Relaxed structures from a DFT study of an N dangling bond (backed by two Al and one Ga) near the interface of SiO2 on the polar faces of Al0.25Ga0.75N

They can include metastable forms and reference structures, such as a clean host or a free molecule. Learned potentials proposed many of the starting structures, and made any amorphous part.

A periodic cell (Al20Ga59H5N75O73Si33, charge -1), relaxed in r2SCAN:
265
Lattice="11.4786 0 0 -0.4415 11.4701 0 0.8757 -0.6175 24.9292" pbc="T T T"
N 2.286 8.835 0.443
N 8.488 7.176 0.489
N 4.615 11.057 0.597
N 9.398 4.153 0.691
N 3.29 5.712 0.735
N 0.154 6.441 0.713
N 5.418 7.929 0.692
N 6.239 4.89 0.754
N 7.788 10.324 0.841
N 1.877 0.407 0.871
N 10.367 1.123 0.936
N 7.221 1.901 0.875
N 1.027 3.387 0.864
N 4.13 2.692 0.966
N 10.761 9.561 1.052
Ga 10.313 7.776 1.208
Ga 4.076 9.293 1.215
Ga 6.798 0.074 1.345
Ga 3.732 0.839 1.317
Ga 11.148 4.702 1.347
Ga 8.033 5.414 1.254
Ga 1.907 7.037 1.27
Ga 7.229 8.518 1.306
Al 0.997 10.048 1.291
Ga 9.015 2.381 1.407
Ga 2.778 3.97 1.436
Al 5.017 6.172 1.381
Al 9.52 10.811 1.435
Al 0.586 1.641 1.463
Ga 5.908 3.166 1.506
N 8.027 5.446 3.248
N 10.266 7.677 3.243
N 4.114 9.221 3.227
N 1.151 9.999 3.24
N 6.766 0.089 3.304
N 3.728 0.861 3.295
N 0.625 1.64 3.331
N 11.171 4.682 3.296
N 5.006 6.217 3.285
N 1.973 7.014 3.266
N 7.161 8.484 3.262
N 9.411 10.823 3.338
N 8.97 2.412 3.356
N 5.908 3.206 3.421
N 2.806 3.997 3.373
Ga 10.783 9.5 3.744
Ga 1.954 0.326 3.885
Ga 10.317 1.125 3.932
Ga 4.122 2.654 3.947
Ga 1.028 3.429 3.948
Ga 9.389 4.214 3.923
Al 6.319 4.976 3.921
Al 3.259 5.751 3.908
Ga 0.159 6.479 3.879
Ga 8.518 7.219 3.894
Al 5.429 7.988 3.862
Al 2.391 8.761 3.891
Ga 7.657 10.278 3.917
Ga 4.57 11.019 3.912
Ga 7.209 1.87 3.964
N 1.94 0.347 5.838
N 6.326 4.973 5.823
N 3.235 5.756 5.819
N 5.415 8.026 5.783
N 2.411 8.733 5.826
N 10.775 9.514 5.774
N 10.319 1.12 5.876
N 7.191 1.839 5.908
N 4.116 2.65 5.894
N 0.996 3.446 5.886
N 9.441 4.217 5.879
N 0.192 6.447 5.865
N 8.517 7.245 5.859
N 7.616 10.309 5.885
N 4.598 11.008 5.89
Al 1.929 6.981 6.424
Ga 10.307 7.755 6.43
Ga 1.045 10.027 6.426
Ga 9.44 10.773 6.42
Al 6.765 0.087 6.481
Ga 3.7 0.84 6.477
Ga 0.616 1.624 6.47
Ga 8.981 2.4 6.454
Ga 5.899 3.187 6.486
Ga 2.781 3.959 6.453
Al 11.183 4.698 6.453
Ga 8.081 5.466 6.516
Ga 5.012 6.248 6.499
Ga 7.176 8.507 6.494
Al 4.143 9.255 6.45
N 11.184 4.666 8.344
N 1.933 6.959 8.334
N 6.761 0.109 8.384
N 3.675 0.886 8.441
N 0.651 1.58 8.421
N 8.976 2.387 8.38
N 5.866 3.228 8.448
N 2.812 3.918 8.396
N 10.278 7.772 8.396
N 4.183 9.232 8.371
N 1.067 10.094 8.413
N 9.44 10.768 8.376
N 8.037 5.443 8.476
N 5.063 6.246 8.504
N 7.133 8.481 8.469
Al 4.119 2.676 8.941
Ga 0.115 6.465 8.931
Ga 2.381 8.764 8.905
Al 1.955 0.367 9.034
Ga 10.309 1.101 8.962
Ga 7.209 1.91 9.021
Ga 1.033 3.392 9.035
Ga 9.417 4.165 9.019
Ga 3.279 5.683 9.03
Ga 7.662 10.282 8.991
Ga 4.564 11.042 9.024
Al 6.323 4.951 9.134
Ga 8.519 7.242 9.096
Ga 10.778 9.536 9.054
Al 5.425 8.008 9.151
N 4.087 2.726 10.783
N 2.363 8.69 10.85
N 10.301 1.12 10.874
N 9.436 4.103 10.935
N 0.153 6.489 10.862
N 7.693 10.29 10.917
N 1.988 0.387 10.993
N 7.257 1.914 10.977
N 0.996 3.309 10.986
N 3.206 5.721 11.024
N 8.538 7.243 11.045
N 4.534 11.021 11.02
N 6.318 4.931 11.101
N 10.826 9.575 11.065
Al 1.877 6.954 11.166
N 5.344 8.078 11.151
Ga 6.795 0.113 11.521
Ga 3.799 0.995 11.487
Ga 11.202 4.674 11.516
Ga 9.435 10.83 11.514
Al 0.55 1.54 11.556
Al 9.022 2.367 11.555
Ga 5.823 3.08 11.581
Ga 1.173 10.048 11.551
Ga 2.75 3.891 11.657
Ga 8.164 5.408 11.661
Ga 10.333 7.74 11.736
Ga 7.222 8.54 11.683
Al 3.943 9.334 11.66
Ga 4.977 6.215 11.8
O 5.088 1.984 13.039
O 2.693 9.737 13.112
O 11.717 0.958 13.177
H 2.802 3.782 13.177
H 10.54 7.857 13.25
O 6.949 -0.066 13.294
O 9.31 2.129 13.251
O 11.395 5.138 13.259
O 8.698 5.262 13.381
O 7.53 8.912 13.456
O 4.994 6.036 13.631
O 9.093 11.034 13.752
Si 10.299 1.078 13.958
Si 7.509 10.407 14.041
Si 10.091 5.238 14.186
Si 5.221 2.273 14.646
O 3.288 7.697 14.64
Si 3.015 9.28 14.686
O 6.395 3.418 14.774
O 4.399 10.054 14.925
Si 4.152 6.356 14.967
O 3.746 2.713 15.152
O 10.163 4.002 15.222
O 3.007 5.229 15.25
O 10.108 6.55 15.176
O 10.634 1.458 15.493
O 5.631 1.022 15.573
O 6.931 10.472 15.565
O 1.164 3.235 15.68
Si 2.7 3.745 15.824
O 1.888 9.547 15.817
O 7.766 5.586 15.897
Si 5.388 10.92 15.867
Si 11.076 2.952 16.008
Si 7.135 4.071 16.071
O 5.059 6.579 16.335
Si 8.96 6.667 16.291
O 8.643 8.263 16.523
O 10.922 9.661 16.648
O 8.148 3.002 16.741
O 5.937 4.266 17.151
Si 0.971 9.393 17.165
O 2.983 3.776 17.393
Si 9.476 9.393 17.357
O 4.907 10.567 17.36
O 10.636 3.061 17.576
O 8.611 10.743 17.634
Si 5.597 5.763 17.668
O 9.479 6.177 17.746
O 1.069 7.932 17.907
Si 9.081 2.963 18.079
O 1.446 10.538 18.232
O 6.928 6.28 18.491
O 4.392 5.635 18.726
Si 3.133 4.607 18.751
Si 5.379 -0.458 18.917
O 8.898 1.586 18.88
Si 8.44 5.781 18.928
O 9.879 8.91 18.852
Si 8.48 0.037 18.971
O 1.828 5.54 18.96
O 4.488 0.89 19.108
O 8.587 4.166 19.063
O 6.905 -0.056 19.18
Si 1.381 7.064 19.275
Si 1.694 -0.374 19.761
O 3.396 3.432 19.814
O 4.46 9.723 19.794
O 2.105 1.178 19.961
O 2.612 7.815 19.998
Si 3.591 1.851 20.083
Si 9.964 9.837 20.196
O 11.195 10.871 20.167
O 8.911 6.498 20.288
O 11.577 6.876 20.265
O 8.663 10.776 20.275
Si 3.277 9.099 20.728
O 2.156 10.264 20.803
Si 10.195 7.117 21.071
O 10.064 8.711 21.323
O 4.355 1.887 21.497
O 5.769 -0.274 22.096
O 3.641 8.636 22.24
Si 5.25 1.151 22.606
O 10.098 6.451 22.568
O 1.569 7.29 23.207
O 6.134 8.623 23.156
O 5.339 4.148 23.255
O 11.476 4.282 23.283
O 6.463 1.92 23.363
O 10.215 1.913 23.386
O 8.778 4.083 23.378
O 2.752 4.684 23.356
O 7.404 6.249 23.399
O 1.554 0.89 23.506
O 4.694 6.58 23.538
Ga 6.008 10.358 23.541
O 10.312 10.377 23.543
O 8.184 -0.571 23.586
O 8.722 8.336 23.554
Si 2.674 8.384 23.555
O 2.029 9.881 23.636
O 4.127 0.676 23.746
Ga 7.021 3.705 23.739
Ga 1.192 5.571 23.697
Si 8.958 6.756 23.689
Si 10.211 3.455 23.802
Si 6.152 7.226 23.844
Ga 11.29 0.578 23.891
Si 4.202 5.058 23.863
Si 2.717 -0.054 24.045
Si 8.877 9.863 23.997
H 8.06 1.253 24.778
H 1.932 2.755 24.768
H 5.086 2.117 24.882

A periodic cell (Al20Ga59H5N75O73Si33, net moment 1 μB), relaxed in r2SCAN:
265
Lattice="11.4786 0 0 -0.4415 11.4701 0 0.8757 -0.6175 24.9292" pbc="T T T"
N 2.299 8.821 0.445
N 8.487 7.162 0.484
N 4.625 11.053 0.578
N 9.398 4.146 0.679
N 6.237 4.881 0.744
N 3.291 5.707 0.718
N 0.157 6.429 0.695
N 5.417 7.917 0.681
N 1.032 3.387 0.847
N 1.882 0.421 0.868
N 10.375 1.144 0.942
N 7.223 1.89 0.868
N 4.13 2.688 0.944
N 7.764 10.306 0.854
N 10.758 9.544 1.023
Ga 10.282 7.684 1.207
Ga 4.095 9.289 1.21
Ga 3.747 0.841 1.304
Ga 11.15 4.686 1.338
Ga 8.026 5.393 1.252
Ga 1.915 7.021 1.265
Ga 7.211 8.498 1.311
Al 1.069 10.07 1.259
Ga 6.783 0.073 1.357
Ga 9.007 2.389 1.412
Ga 2.784 3.966 1.425
Al 5.015 6.162 1.374
Al 9.47 10.864 1.411
Al 0.595 1.654 1.467
Ga 5.906 3.158 1.498
N 8.033 5.445 3.24
N 10.272 7.713 3.205
N 4.108 9.222 3.216
N 1.112 9.987 3.195
N 6.771 0.085 3.305
N 3.728 0.852 3.28
N 0.627 1.644 3.328
N 11.168 4.686 3.283
N 5.005 6.214 3.276
N 1.972 7.009 3.252
N 7.156 8.478 3.259
N 9.435 10.802 3.302
N 8.97 2.405 3.354
N 5.908 3.202 3.41
N 2.807 3.994 3.359
Ga 10.781 9.506 3.838
Ga 1.952 0.328 3.876
Ga 10.323 1.123 3.929
Ga 4.121 2.65 3.945
Ga 1.031 3.435 3.949
Ga 9.39 4.209 3.927
Al 6.318 4.972 3.92
Al 3.261 5.745 3.907
Ga 0.164 6.479 3.871
Ga 8.512 7.218 3.891
Al 5.422 7.984 3.866
Al 2.384 8.757 3.877
Ga 7.659 10.27 3.913
Ga 4.57 11.017 3.918
Ga 7.207 1.87 3.97
N 1.94 0.341 5.823
N 6.326 4.973 5.817
N 3.233 5.756 5.81
N 0.186 6.451 5.847
N 8.524 7.246 5.845
N 5.414 8.026 5.779
N 2.405 8.738 5.807
N 10.776 9.514 5.798
N 10.319 1.113 5.864
N 7.191 1.838 5.905
N 4.114 2.649 5.885
N 0.995 3.446 5.88
N 9.442 4.215 5.874
N 7.623 10.308 5.873
N 4.598 11.007 5.885
Al 1.928 6.983 6.42
Ga 1.055 10.03 6.449
Ga 9.433 10.779 6.443
Al 6.765 0.086 6.484
Ga 3.7 0.84 6.48
Ga 0.617 1.622 6.472
Ga 8.981 2.398 6.457
Ga 5.898 3.187 6.49
Ga 2.782 3.959 6.457
Al 11.183 4.698 6.455
Ga 8.08 5.464 6.518
Ga 5.011 6.247 6.503
Ga 10.306 7.746 6.453
Ga 7.176 8.506 6.495
Al 4.141 9.254 6.452
N 11.185 4.67 8.34
N 1.931 6.962 8.323
N 6.762 0.107 8.382
N 3.675 0.887 8.436
N 0.652 1.578 8.416
N 8.979 2.386 8.377
N 5.867 3.228 8.445
N 2.813 3.92 8.393
N 10.28 7.773 8.403
N 4.18 9.232 8.368
N 1.069 10.095 8.419
N 9.442 10.768 8.383
N 8.037 5.445 8.471
N 5.062 6.247 8.5
N 7.136 8.482 8.463
Al 4.119 2.677 8.945
Ga 0.12 6.466 8.943
Ga 2.381 8.76 8.92
Al 1.959 0.369 9.048
Ga 10.312 1.103 8.974
Ga 7.21 1.91 9.026
Ga 1.034 3.392 9.038
Ga 9.419 4.167 9.021
Ga 3.275 5.686 9.034
Ga 7.662 10.283 9.003
Ga 4.563 11.043 9.03
Al 6.322 4.952 9.137
Ga 8.518 7.242 9.104
Ga 10.781 9.539 9.074
Al 5.424 8.009 9.153
N 4.089 2.728 10.783
N 10.303 1.121 10.879
N 9.436 4.105 10.933
N 0.156 6.491 10.868
N 2.363 8.689 10.859
N 7.696 10.292 10.922
N 1.993 0.39 10.999
N 7.258 1.916 10.978
N 0.996 3.31 10.985
N 3.205 5.723 11.023
N 8.539 7.245 11.047
N 4.535 11.024 11.021
N 6.319 4.933 11.099
N 5.346 8.08 11.148
N 10.83 9.58 11.076
Al 1.877 6.955 11.193
Ga 6.797 0.114 11.526
Ga 3.805 1.002 11.509
Ga 11.202 4.674 11.522
Ga 9.437 10.833 11.537
Al 0.553 1.541 11.563
Al 9.024 2.37 11.561
Ga 5.823 3.083 11.584
Ga 1.18 10.053 11.579
Ga 2.751 3.892 11.659
Ga 8.165 5.409 11.665
Ga 10.333 7.742 11.744
Ga 7.221 8.541 11.69
Al 3.946 9.337 11.663
Ga 4.978 6.216 11.802
O 5.076 1.98 13.039
O 2.676 9.757 13.113
O 11.718 0.953 13.181
H 2.802 3.783 13.178
O 6.95 -0.061 13.297
O 9.314 2.132 13.253
O 11.399 5.139 13.262
H 10.54 7.859 13.258
O 8.703 5.261 13.38
O 7.528 8.915 13.46
O 4.99 6.036 13.63
O 9.093 11.036 13.746
Si 10.301 1.081 13.964
Si 7.507 10.41 14.046
Si 10.094 5.238 14.19
Si 5.214 2.277 14.649
O 3.276 7.702 14.613
Si 3.011 9.286 14.684
O 6.393 3.417 14.767
O 4.403 10.049 14.91
Si 4.143 6.364 14.962
O 3.742 2.724 15.156
O 10.161 4.002 15.224
O 10.111 6.553 15.175
O 3.001 5.238 15.252
O 10.633 1.459 15.499
O 5.62 1.022 15.571
O 6.928 10.477 15.569
O 1.161 3.238 15.685
Si 2.695 3.754 15.829
O 1.903 9.553 15.832
O 7.763 5.595 15.891
Si 5.381 10.92 15.861
Si 11.074 2.955 16.014
Si 7.129 4.082 16.063
O 5.049 6.6 16.328
Si 8.96 6.673 16.287
O 8.651 8.271 16.519
O 8.138 3.015 16.742
O 10.935 9.662 16.656
O 5.925 4.283 17.136
Si 0.981 9.399 17.176
O 2.972 3.789 17.4
Si 9.484 9.397 17.355
O 4.886 10.566 17.352
O 10.628 3.066 17.58
O 8.624 10.75 17.632
Si 5.591 5.78 17.658
O 9.476 6.184 17.745
O 1.087 7.938 17.921
Si 9.072 2.974 18.079
O 1.447 10.539 18.254
O 6.923 6.292 18.484
O 4.389 5.653 18.721
Si 3.137 4.62 18.755
Si 5.372 -0.451 18.904
O 8.883 1.596 18.88
Si 8.432 5.791 18.923
O 9.884 8.914 18.855
Si 8.476 0.044 18.961
O 1.833 5.549 18.991
O 4.488 0.901 19.104
O 8.581 4.176 19.068
O 6.902 -0.065 19.162
Si 1.387 7.074 19.289
Si 1.688 -0.359 19.774
O 3.412 3.445 19.82
O 4.444 9.742 19.799
O 2.103 1.193 19.965
O 2.602 7.828 20.039
Si 3.591 1.862 20.076
Si 9.957 9.846 20.191
O 11.191 10.882 20.189
O 8.902 6.514 20.286
O 11.574 6.897 20.274
O 8.658 10.786 20.271
Si 3.267 9.126 20.737
O 2.145 10.289 20.836
Si 10.186 7.133 21.061
O 10.05 8.729 21.336
O 4.348 1.881 21.5
O 5.818 -0.266 22.069
O 3.633 8.694 22.267
Si 5.254 1.137 22.587
O 10.103 6.448 22.56
O 5.349 4.162 23.233
O 1.57 7.278 23.222
O 6.149 8.623 23.153
O 11.478 4.254 23.273
O 2.756 4.672 23.342
O 6.446 1.914 23.377
O 10.203 1.887 23.381
O 8.779 4.075 23.371
O 7.399 6.235 23.392
O 8.24 -0.583 23.548
O 1.551 0.865 23.484
O 4.682 6.589 23.526
Ga 6.046 10.364 23.511
O 8.726 8.313 23.565
Si 2.68 8.369 23.56
O 4.134 0.607 23.716
Ga 7.019 3.698 23.725
Ga 1.193 5.547 23.67
Si 8.955 6.729 23.673
O 1.959 9.835 23.73
O 10.382 10.302 23.743
Si 10.209 3.437 23.79
Si 4.205 5.058 23.844
Si 6.149 7.221 23.831
Ga 11.292 0.574 23.895
Si 2.711 -0.073 24.035
Si 8.879 9.828 24.021
H 8.065 1.245 24.771
H 1.938 2.756 24.751
H 5.102 2.117 24.859

A periodic cell (Al20Ga59H5N75O73Si33, charge +1), relaxed in r2SCAN:
265
Lattice="11.4786 0 0 -0.4415 11.4701 0 0.8757 -0.6175 24.9292" pbc="T T T"
N 8.507 7.16 0.489
N 2.314 8.822 0.452
N 4.647 11.053 0.581
N 9.418 4.144 0.688
N 6.256 4.882 0.748
N 3.309 5.708 0.723
N 0.174 6.432 0.702
N 5.435 7.918 0.684
N 1.901 0.419 0.874
N 7.242 1.889 0.873
N 4.148 2.687 0.945
N 1.051 3.389 0.853
N 7.784 10.305 0.863
N 10.394 1.141 0.952
N 10.771 9.544 1.052
Ga 10.305 7.701 1.194
Ga 4.113 9.289 1.211
Ga 3.767 0.84 1.304
Ga 11.168 4.688 1.339
Ga 8.046 5.392 1.254
Ga 1.934 7.022 1.267
Ga 7.229 8.495 1.31
Al 1.073 10.068 1.257
Ga 6.803 0.073 1.363
Ga 9.026 2.389 1.416
Ga 2.804 3.966 1.427
Al 5.034 6.163 1.377
Al 9.497 10.855 1.409
Al 0.617 1.655 1.468
Ga 5.925 3.158 1.498
N 8.053 5.445 3.245
N 10.296 7.716 3.221
N 4.128 9.222 3.22
N 1.131 9.99 3.21
N 6.791 0.085 3.312
N 3.748 0.853 3.284
N 0.647 1.645 3.334
N 11.189 4.688 3.289
N 5.026 6.214 3.28
N 1.993 7.009 3.257
N 7.176 8.478 3.262
N 9.457 10.803 3.318
N 8.991 2.406 3.361
N 5.929 3.202 3.413
N 2.828 3.994 3.363
Ga 10.805 9.509 3.843
Ga 1.974 0.333 3.878
Ga 10.344 1.13 3.93
Ga 4.143 2.651 3.946
Ga 1.054 3.438 3.95
Ga 9.411 4.211 3.928
Al 6.337 4.972 3.921
Al 3.284 5.745 3.908
Ga 0.192 6.477 3.872
Ga 8.527 7.218 3.889
Al 5.44 7.984 3.868
Al 2.407 8.755 3.881
Ga 7.675 10.269 3.915
Ga 4.589 11.016 3.92
Ga 7.226 1.871 3.973
N 1.959 0.34 5.83
N 6.346 4.973 5.819
N 3.253 5.756 5.814
N 8.548 7.247 5.849
N 5.435 8.027 5.782
N 2.425 8.739 5.812
N 10.796 9.514 5.807
N 10.339 1.11 5.872
N 7.212 1.839 5.91
N 4.135 2.649 5.888
N 1.015 3.445 5.884
N 9.463 4.214 5.879
N 0.206 6.453 5.852
N 7.646 10.309 5.878
N 4.619 11.007 5.889
Al 1.951 6.985 6.422
Al 6.785 0.087 6.487
Ga 3.724 0.84 6.483
Ga 0.639 1.623 6.474
Ga 8.999 2.398 6.458
Ga 5.918 3.187 6.491
Ga 2.805 3.96 6.457
Al 11.204 4.699 6.454
Ga 8.1 5.463 6.515
Ga 5.032 6.248 6.504
Ga 10.328 7.748 6.458
Ga 7.196 8.506 6.496
Al 4.162 9.255 6.456
Ga 1.077 10.029 6.457
Ga 9.455 10.776 6.451
N 11.207 4.672 8.344
N 1.951 6.963 8.327
N 6.785 0.106 8.386
N 3.696 0.887 8.439
N 0.672 1.577 8.422
N 9.002 2.384 8.382
N 5.888 3.227 8.447
N 2.833 3.92 8.395
N 10.301 7.775 8.412
N 4.201 9.232 8.372
N 1.09 10.095 8.427
N 9.464 10.767 8.392
N 8.059 5.447 8.472
N 5.082 6.247 8.502
N 7.159 8.481 8.466
Al 4.14 2.676 8.945
Ga 0.145 6.468 8.945
Ga 2.404 8.762 8.928
Ga 10.333 1.101 8.982
Ga 7.228 1.908 9.029
Ga 1.057 3.393 9.035
Ga 9.439 4.168 9.018
Ga 3.296 5.687 9.034
Ga 7.683 10.283 9.01
Ga 4.583 11.043 9.036
Al 1.983 0.368 9.058
Al 6.34 4.951 9.135
Ga 8.54 7.242 9.104
Ga 10.805 9.54 9.086
Al 5.443 8.009 9.156
N 4.107 2.73 10.784
N 10.324 1.118 10.886
N 9.457 4.104 10.932
N 0.176 6.494 10.873
N 2.385 8.688 10.866
N 7.719 10.29 10.928
N 2.017 0.392 11.008
N 7.277 1.916 10.981
N 1.013 3.309 10.985
N 3.224 5.721 11.024
N 4.555 11.025 11.025
N 6.337 4.931 11.098
N 8.558 7.245 11.051
N 10.854 9.581 11.094
Al 1.9 6.957 11.204
N 5.366 8.08 11.151
Ga 6.815 0.112 11.53
Ga 3.83 1.004 11.53
Ga 11.221 4.674 11.523
Al 0.575 1.536 11.571
Al 9.041 2.367 11.566
Ga 5.842 3.081 11.588
Ga 2.773 3.893 11.647
Ga 1.211 10.057 11.605
Ga 9.455 10.833 11.563
Ga 8.174 5.409 11.661
Ga 10.352 7.742 11.737
Ga 7.236 8.543 11.697
Al 3.967 9.339 11.668
Ga 4.997 6.217 11.807
O 5.08 1.967 13.033
O 2.679 9.773 13.113
O 11.736 0.947 13.187
H 2.797 3.773 13.173
O 6.971 -0.061 13.299
O 9.339 2.135 13.256
O 11.411 5.139 13.261
H 10.539 7.848 13.262
O 8.72 5.231 13.371
O 7.551 8.915 13.463
O 5.009 6.024 13.628
O 9.111 11.036 13.743
Si 10.321 1.081 13.972
Si 7.522 10.409 14.055
Si 10.11 5.229 14.195
Si 5.218 2.268 14.648
O 3.282 7.695 14.573
Si 3.02 9.28 14.682
O 6.401 3.405 14.758
O 4.422 10.031 14.898
Si 4.149 6.362 14.953
O 3.746 2.725 15.142
O 10.178 4.003 15.232
O 3.006 5.233 15.233
O 10.108 6.558 15.156
O 10.646 1.458 15.505
O 5.616 1.009 15.565
O 6.937 10.476 15.573
O 1.171 3.236 15.688
Si 2.704 3.754 15.828
O 1.922 9.541 15.836
O 7.768 5.596 15.866
Si 5.385 10.908 15.861
Si 11.088 2.952 16.027
Si 7.133 4.082 16.053
O 5.045 6.607 16.321
Si 8.959 6.675 16.279
O 8.662 8.274 16.511
O 8.146 3.022 16.735
O 10.953 9.65 16.652
O 5.926 4.291 17.118
Si 0.998 9.389 17.18
O 4.88 10.553 17.346
O 2.989 3.797 17.395
Si 9.501 9.395 17.352
O 10.633 3.065 17.587
Si 5.595 5.786 17.649
O 8.647 10.752 17.624
O 9.48 6.178 17.73
O 1.105 7.929 17.922
Si 9.073 2.975 18.079
O 1.461 10.53 18.257
O 6.933 6.297 18.466
O 4.4 5.656 18.719
Si 3.152 4.619 18.756
Si 5.38 -0.461 18.899
O 8.878 1.596 18.874
Si 8.438 5.792 18.915
O 9.896 8.91 18.853
Si 8.487 0.04 18.952
O 1.845 5.541 19.001
O 6.913 -0.085 19.145
O 4.504 0.895 19.104
O 8.581 4.178 19.065
Si 1.399 7.068 19.294
Si 1.699 -0.363 19.775
O 3.433 3.439 19.814
O 4.455 9.738 19.805
O 2.115 1.189 19.961
Si 3.604 1.856 20.071
O 2.611 7.823 20.05
Si 9.966 9.845 20.187
O 11.203 10.876 20.192
O 8.909 6.515 20.277
O 11.583 6.897 20.274
O 8.669 10.788 20.265
Si 3.276 9.124 20.739
O 2.157 10.289 20.842
Si 10.193 7.133 21.055
O 10.052 8.728 21.337
O 4.355 1.871 21.501
O 5.855 -0.259 22.072
O 3.647 8.698 22.275
Si 5.269 1.14 22.586
O 10.115 6.444 22.555
O 5.365 4.159 23.24
O 1.582 7.279 23.232
O 6.166 8.623 23.156
O 11.499 4.248 23.283
O 6.458 1.92 23.377
O 10.214 1.881 23.397
O 8.801 4.078 23.379
O 2.771 4.671 23.351
O 7.414 6.23 23.398
O 1.57 0.869 23.496
O 4.699 6.589 23.529
Ga 6.07 10.364 23.517
O 7.827 10.882 23.546
O 8.742 8.306 23.575
Si 2.693 8.37 23.566
O 4.157 0.592 23.716
Ga 7.04 3.707 23.725
Ga 1.208 5.545 23.668
Si 8.973 6.72 23.672
O 1.969 9.834 23.738
Si 10.227 3.433 23.797
Si 4.221 5.058 23.848
Si 6.167 7.22 23.832
O 10.408 10.293 23.761
Ga 11.312 0.573 23.9
Si 2.729 -0.075 24.039
Si 8.898 9.819 24.03
H 8.089 1.244 24.776
H 1.957 2.758 24.757
H 5.12 2.116 24.861
